Relaxed structures: Fm-3m VN(100) on Fm-3m CdO(100)

5 cells of VN(100) on 4 of CdO(100), with [031] along [011]; the film is strained by +2.7% and +2.7% in the plane and −1.2% along its normal. The learned potential PET-MAD placed the film on the substrate, for up to three pairs of terminations. DFT then relaxed up to 6 Å on each side of the interface, with the rest of the substrate held and the rest of the film rigid, and the same atoms of each slab alone.

The interface (40 Cd, 30 N, 40 O and 30 V atoms), relaxed in r2SCAN+rVV10:
140
Lattice="6.6548 0 0 0 6.6548 0 0 0 48" pbc="T T F"
Cd 1.665 1.662 7.114
Cd 4.992 1.662 7.114
O 0 3.326 7.106
O 3.327 3.326 7.106
Cd 1.665 4.989 7.114
Cd 4.992 4.989 7.114
O 0 6.654 7.106
O 3.327 6.654 7.106
O 1.66 1.662 9.45
O 4.987 1.662 9.45
Cd 3.325 3.325 9.438
Cd 6.652 3.325 9.438
O 1.66 4.989 9.45
O 4.987 4.989 9.45
Cd 3.325 6.653 9.438
Cd 6.652 6.653 9.438
O 0 0 11.778
O 3.327 0 11.778
Cd 1.664 1.664 11.778
Cd 4.991 1.664 11.778
O 0 3.327 11.778
O 3.327 3.327 11.778
Cd 1.664 4.991 11.778
Cd 4.991 4.991 11.778
Cd 0 0 14.131
Cd 3.327 0 14.131
O 1.664 1.664 14.131
O 4.991 1.664 14.131
Cd 0 3.327 14.131
Cd 3.327 3.327 14.131
O 1.664 4.991 14.131
O 4.991 4.991 14.131
O 0 0 16.484
O 3.327 0 16.484
Cd 1.664 1.664 16.484
Cd 4.991 1.664 16.484
O 0 3.327 16.484
O 3.327 3.327 16.484
Cd 1.664 4.991 16.484
Cd 4.991 4.991 16.484
Cd 0 0 18.837
Cd 3.327 0 18.837
O 1.664 1.664 18.837
O 4.991 1.664 18.837
Cd 0 3.327 18.837
Cd 3.327 3.327 18.837
O 1.664 4.991 18.837
O 4.991 4.991 18.837
O 0 0 21.189
O 3.327 0 21.189
Cd 1.664 1.664 21.189
Cd 4.991 1.664 21.189
O 0 3.327 21.189
O 3.327 3.327 21.189
Cd 1.664 4.991 21.189
Cd 4.991 4.991 21.189
Cd 0 0 23.542
Cd 3.327 0 23.542
O 1.664 1.664 23.542
O 4.991 1.664 23.542
Cd 0 3.327 23.542
Cd 3.327 3.327 23.542
O 1.664 4.991 23.542
O 4.991 4.991 23.542
Cd 5.003 4.982 25.84
O 6.605 0.008 25.924
Cd 1.666 1.668 25.855
Cd 5.002 1.667 25.85
O 3.38 3.329 25.916
Cd 1.655 4.989 25.852
O 3.397 6.646 25.939
O 6.601 3.323 25.96
O 1.552 5.05 28.135
Cd 0.121 0.039 28.24
O 1.79 1.683 28.16
Cd 3.235 3.279 28.218
Cd 3.392 6.615 28.188
Cd 6.645 3.36 28.276
O 5.273 1.526 28.701
O 4.74 4.74 28.725
N 3.665 2.203 30.739
N 6.536 3.524 30.715
V 4.472 4.549 30.725
N 1.155 0.712 30.805
V 5.467 1.647 30.773
N 2.603 4.873 30.762
V 1.756 2.528 30.947
V 0.816 5.46 30.949
N 5.122 6.32 30.876
V 3.139 0.212 31.055
V 6.582 3.363 32.727
V 1.018 0.967 32.847
N 5.76 1.501 32.81
V 3.932 2.4 32.763
N 1.909 2.885 32.843
N 4.583 4.208 32.806
V 2.604 4.943 32.797
N 0.521 5.523 32.82
N 3.124 0.276 32.888
V 5.028 6.115 32.87
V 3.28 0.07 34.831
N 1.208 0.799 34.842
N 6.406 3.583 34.799
N 2.462 4.787 34.823
V 5.986 1.663 34.866
N 3.837 2.213 34.865
V 1.658 2.791 34.882
V 4.393 4.416 34.91
V 0.585 5.356 34.894
N 5.272 6.263 34.864
N 3.187 0.218 36.846
V 1.191 0.883 36.846
N 5.849 1.549 36.846
V 3.853 2.214 36.846
N 1.856 2.88 36.846
V 6.515 3.545 36.846
N 4.518 4.211 36.846
V 2.522 4.876 36.846
N 0.525 5.542 36.846
V 5.184 6.207 36.846
V 3.197 0.219 38.94
N 1.199 0.886 38.863
V 5.859 1.55 38.94
N 3.861 2.217 38.863
V 1.866 2.881 38.94
N 6.523 3.548 38.863
V 4.528 4.212 38.94
N 2.53 4.879 38.863
V 0.535 5.543 38.94
N 5.192 6.21 38.863
V 1.195 0.884 40.735
V 3.857 2.215 40.735
V 6.519 3.546 40.735
V 2.526 4.877 40.735
V 5.188 6.208 40.735
N 3.196 0.22 40.956
N 5.857 1.551 40.956
N 1.865 2.882 40.956
N 4.527 4.213 40.956
N 0.534 5.544 40.956

The strained slab of Fm-3m VN(100) alone (30 N and 30 V atoms), relaxed in r2SCAN+rVV10:
60
Lattice="6.6548 0 0 0 6.6548 0 0 0 24" pbc="T T F"
N 1.178 0.917 6.829
N 3.832 2.24 6.814
N 6.564 3.533 6.916
N 5.215 6.205 6.937
N 2.553 4.92 6.951
V 3.16 0.257 7.141
V 5.705 1.6 7.12
V 1.898 2.706 7.091
V 4.641 4.194 7.132
V 0.693 5.703 7.101
V 1.315 0.755 8.895
V 4.031 2.321 8.873
N 1.913 2.827 8.932
V 6.394 3.468 8.934
N 3.331 0.271 9.015
N 5.949 1.475 9.03
N 4.497 4.289 9.025
V 2.486 5.054 8.988
N 0.548 5.45 9.023
V 5.382 6.18 8.975
V 3.093 0.146 11.021
N 1.157 0.909 10.961
N 3.845 2.157 10.963
N 0.012 3.605 10.985
N 2.612 4.784 11.006
V 5.782 1.795 11.067
V 1.948 2.698 11.077
V 4.685 4.08 11.062
V 0.775 5.653 11.086
N 5.229 6.19 11.052
N 3.24 0.225 13.014
V 1.243 0.89 13.014
N 5.901 1.556 13.014
V 3.905 2.221 13.014
N 1.909 2.886 13.014
V 6.567 3.552 13.014
N 4.571 4.217 13.014
V 2.574 4.883 13.014
N 0.578 5.548 13.014
V 5.236 6.214 13.014
N 1.252 0.892 15.031
N 3.914 2.223 15.031
N 6.575 3.554 15.031
N 2.583 4.885 15.031
N 5.245 6.216 15.031
V 3.249 0.226 15.108
V 5.911 1.557 15.108
V 1.918 2.888 15.108
V 4.58 4.218 15.108
V 0.587 5.549 15.108
V 1.247 0.891 16.903
V 3.909 2.222 16.903
V 6.571 3.553 16.903
V 2.578 4.884 16.903
V 5.24 6.215 16.903
N 3.248 0.227 17.124
N 5.91 1.558 17.124
N 1.917 2.889 17.124
N 4.579 4.22 17.124
N 0.586 5.551 17.124
